Relaxed point defects in Sr3Mg8Rh4 (Fm-3m)

Each is one defect in a periodic cell, named by the atoms that it adds and removes. Nearby atoms may have rearranged, and its site needn't be the most stable one. Unless it was free, the lattice is the bulk crystal's, which may come from another functional.

One Rh vacancy (Mg32Rh15Sr12), relaxed in r2SCAN:
59
Lattice="-6.8367 -6.8367 0 6.8367 -6.8367 0 0 0 13.6733" pbc="T T T"
Sr 0 -10.828 0
Sr -3.992 -6.837 0
Rh 0 -6.837 0
Sr 3.992 -6.837 0
Rh -3.418 -3.418 0
Rh 3.418 -3.418 0
Sr 0 -2.845 0
Mg -1.604 -8.441 1.598
Mg 1.604 -8.441 1.598
Mg -1.604 -5.232 1.598
Mg 1.604 -5.232 1.598
Mg -4.483 -4.483 2.352
Mg 4.483 -4.483 2.352
Mg -2.353 -2.353 2.352
Mg 2.353 -2.353 2.352
Sr 0 0 2.847
Rh 0 -10.282 3.379
Rh -3.445 -6.837 3.379
Rh 3.445 -6.837 3.379
Rh 0 -3.391 3.379
Sr 0 -6.837 3.98
Mg -2.336 -9.173 4.499
Mg 2.336 -9.173 4.499
Mg -2.336 -4.501 4.499
Mg 2.336 -4.501 4.499
Mg -5.231 -5.231 5.234
Mg 5.231 -5.231 5.234
Mg -1.606 -1.606 5.234
Mg 1.606 -1.606 5.234
Sr 0 -9.687 6.837
Sr -2.85 -6.837 6.837
Rh 0 -6.837 6.837
Sr 2.85 -6.837 6.837
Sr 0 -3.986 6.837
Rh -3.418 -3.418 6.837
Rh 3.418 -3.418 6.837
Rh 0 0 6.837
Mg -5.231 -5.231 8.439
Mg 5.231 -5.231 8.439
Mg -1.606 -1.606 8.439
Mg 1.606 -1.606 8.439
Mg -2.336 -9.173 9.175
Mg 2.336 -9.173 9.175
Mg -2.336 -4.501 9.175
Mg 2.336 -4.501 9.175
Sr 0 -6.837 9.693
Rh 0 -10.282 10.294
Rh -3.445 -6.837 10.294
Rh 3.445 -6.837 10.294
Rh 0 -3.391 10.294
Sr 0 0 10.826
Mg -4.483 -4.483 11.321
Mg 4.483 -4.483 11.321
Mg -2.353 -2.353 11.321
Mg 2.353 -2.353 11.321
Mg -1.604 -8.441 12.076
Mg 1.604 -8.441 12.076
Mg -1.604 -5.232 12.076
Mg 1.604 -5.232 12.076
